Relaxed point defects in La2SbS5Br (Pnma)

Each is one defect in a periodic cell, named by the atoms that it adds and removes. Nearby atoms may have rearranged, and its site needn't be the most stable one. Unless it was free, the lattice is the bulk crystal's, which may come from another functional.

One interstitial H atom (Br8HLa16S40Sb8, charge +1), loosely relaxed in r2SCAN:
73
Lattice="9.0021 -5.4732 0 9.0021 5.4732 0 0 0 18.072" pbc="T T T"
La 6.561 1.407 0.516
La 15.558 1.356 0.548
Br 9.969 -4.257 0.633
Br 9.96 1.487 0.575
S 5.148 -1.354 0.675
S 14.205 -1.355 0.694
H 1.463 -0.879 1.82
S 10.99 -1.359 2.453
S 4.356 1.349 2.87
S 13.361 1.369 2.852
Sb 4.535 -1.197 2.964
Sb 13.383 -1.221 2.952
S 10.96 4.116 3.011
S 7.621 -3.04 3.111
S 7.591 0.303 3.103
S 7.608 2.384 3.116
S 16.627 0.353 3.155
La 10.408 -3.947 3.744
La 10.376 1.247 3.653
La 14.91 1.405 5.438
La 5.917 1.429 5.457
S 12.155 -2.998 5.945
S 12.138 0.328 5.903
S 3.14 0.394 5.937
S 12.113 2.409 5.871
Sb 8.836 -1.318 6.08
Sb 8.841 4.154 6.082
S 8.847 -4.073 6.203
S 8.852 1.385 6.165
S 6.444 -1.328 6.509
S 15.449 -1.327 6.529
S 9.671 -1.337 8.323
S 9.679 4.128 8.327
La 11.044 -4.066 8.502
Br 5.386 1.403 8.535
La 11.047 1.391 8.475
Br 14.371 1.399 8.513
Br 3.636 -1.337 9.504
Br 12.619 -1.342 9.523
La 6.956 -1.341 9.592
La 6.961 4.124 9.588
S 8.319 -4.076 9.729
S 8.329 1.388 9.723
S 2.536 1.394 11.528
S 11.544 1.391 11.514
S 9.134 -1.344 11.898
S 9.121 4.13 11.868
Sb 9.139 -4.087 11.983
Sb 9.149 1.391 11.977
S 14.867 -0.308 12.144
S 5.862 3.084 12.144
S 5.883 -2.389 12.152
S 5.885 -0.307 12.157
La 3.1 -1.345 12.561
La 12.083 -1.343 12.604
La 7.622 -1.358 14.447
La 7.582 4.121 14.414
S 1.376 -0.314 14.842
S 10.38 3.074 14.832
S 10.397 -2.385 14.924
S 10.388 -0.303 14.925
Sb 4.683 1.391 15.048
Sb 13.696 1.365 15.037
S 4.643 -1.356 15.149
S 13.648 -1.353 15.163
S 7.072 -4.087 15.547
S 7.068 1.369 15.546
La 2.535 -1.372 17.271
S 3.839 1.386 17.304
S 12.858 1.383 17.299
La 11.517 -1.331 17.455
Br 8.138 4.108 17.495
Br 8.207 -1.387 17.612

One interstitial H atom (Br8HLa16S40Sb8, charge -1), loosely relaxed in r2SCAN:
73
Lattice="9.0021 -5.4732 0 9.0021 5.4732 0 0 0 18.072" pbc="T T T"
Br 9.902 -4.14 0.534
Br 9.873 1.341 0.462
La 15.586 1.322 0.592
La 6.561 1.362 0.579
S 5.245 -1.386 0.686
S 14.182 -1.392 0.709
S 11.042 4.042 2.352
S 10.959 -1.399 2.513
Sb 4.404 -1.408 2.939
S 4.408 1.349 2.901
S 13.416 1.342 2.877
Sb 13.346 -1.403 2.971
S 7.648 0.332 3.127
S 7.66 2.413 3.116
S 7.669 -3.142 3.151
S 16.642 0.252 3.164
La 10.445 1.36 3.562
La 10.47 -4.264 3.704
H 10.276 4.659 4.904
La 14.896 1.32 5.49
La 5.933 1.495 5.508
S 12.191 -2.977 5.944
S 12.127 0.356 5.895
S 12.115 2.436 5.85
Sb 8.79 4.224 5.921
Sb 8.854 -1.262 6.029
S 3.222 0.419 5.957
S 8.88 1.344 6.128
S 8.827 -4.148 6.194
S 6.464 -1.338 6.51
S 15.156 -1.327 6.704
S 9.677 4.121 8.198
S 9.672 -1.352 8.298
La 11.025 -4.096 8.45
La 11.014 1.431 8.423
Br 5.369 1.345 8.613
Br 14.333 1.457 8.58
La 6.918 4.118 9.5
La 6.968 -1.352 9.568
Br 3.56 -1.338 9.563
Br 12.6 -1.348 9.567
S 8.325 -4.098 9.73
S 8.34 1.395 9.729
S 11.539 1.385 11.543
S 2.525 1.384 11.552
S 9.131 -1.355 11.906
S 9.136 4.118 11.909
Sb 9.13 -4.102 11.99
Sb 9.146 1.39 11.988
S 5.868 -2.401 12.147
S 5.872 3.071 12.146
S 5.872 -0.321 12.158
S 14.876 -0.323 12.153
La 3.076 -1.355 12.629
La 12.095 -1.354 12.623
La 7.602 -1.38 14.446
La 7.589 4.101 14.44
S 10.39 -2.414 14.928
S 1.373 -0.328 14.934
S 10.386 -0.334 14.942
S 10.377 3.064 14.928
Sb 4.662 1.365 15.093
Sb 13.661 1.354 15.102
S 4.643 -1.377 15.174
S 13.64 -1.378 15.185
S 7.052 -4.115 15.551
S 7.054 1.357 15.553
S 3.845 1.356 17.356
S 12.858 1.352 17.369
La 2.515 -1.375 17.476
Br 8.166 -1.406 17.535
La 11.46 -1.387 17.524
Br 8.128 4.095 17.542

One interstitial H atom (Br8HLa16S40Sb8, atomic moments summing to 0.5 μB), loosely relaxed in r2SCAN:
73
Lattice="9.0021 -5.4732 0 9.0021 5.4732 0 0 0 18.072" pbc="T T T"
Br 9.904 -4.039 0.483
Br 9.901 1.36 0.482
La 6.565 1.377 0.555
La 15.566 1.413 0.554
S 5.206 -1.34 0.729
S 14.214 -1.341 0.704
H 9.385 4.146 1.896
S 10.683 4.134 2.398
S 11.02 -1.341 2.508
S 4.385 1.375 2.868
S 13.386 1.414 2.866
Sb 4.612 -1.339 3.049
Sb 13.418 -1.34 2.974
S 7.648 -3.018 3.126
S 7.649 0.335 3.128
S 16.654 0.376 3.121
S 7.653 2.415 3.12
La 10.442 -4.068 3.591
La 10.442 1.385 3.589
La 5.939 1.382 5.425
La 14.939 1.411 5.423
S 12.156 -3.048 5.897
S 3.148 0.344 5.891
S 12.155 0.365 5.896
S 12.149 2.446 5.891
S 8.897 -4.075 6.147
Sb 8.878 -1.344 6.064
S 8.898 1.396 6.146
Sb 8.871 4.129 6.053
S 6.491 -1.341 6.548
S 15.481 -1.341 6.512
S 9.706 -1.34 8.32
S 9.69 4.133 8.314
La 11.065 -4.084 8.46
Br 5.398 1.395 8.521
La 11.066 1.401 8.46
Br 14.401 1.398 8.52
Br 3.642 -1.34 9.533
Br 12.653 -1.339 9.536
La 6.991 -1.338 9.596
La 6.974 4.136 9.585
S 8.351 -4.076 9.741
S 8.351 1.398 9.74
S 2.564 1.399 11.536
S 11.565 1.398 11.537
S 9.156 -1.336 11.908
S 9.153 4.137 11.9
Sb 9.175 -4.078 11.999
Sb 9.173 1.396 11.998
S 5.896 -2.378 12.16
S 5.896 -0.297 12.159
S 14.896 -0.295 12.155
S 5.895 3.097 12.156
La 3.11 -1.337 12.624
La 12.111 -1.337 12.63
La 7.613 4.139 14.448
La 7.616 -1.336 14.458
S 10.403 -2.378 14.934
S 1.4 -0.295 14.922
S 10.402 -0.297 14.935
S 10.402 3.098 14.922
Sb 4.68 1.403 15.084
Sb 13.68 1.4 15.086
S 4.659 -1.337 15.185
S 13.659 -1.337 15.185
S 7.071 1.404 15.55
S 7.069 -4.076 15.55
S 3.862 1.391 17.346
S 12.863 1.406 17.348
La 2.501 -1.336 17.474
Br 8.137 -1.34 17.541
La 11.495 -1.338 17.503
Br 8.165 4.136 17.54
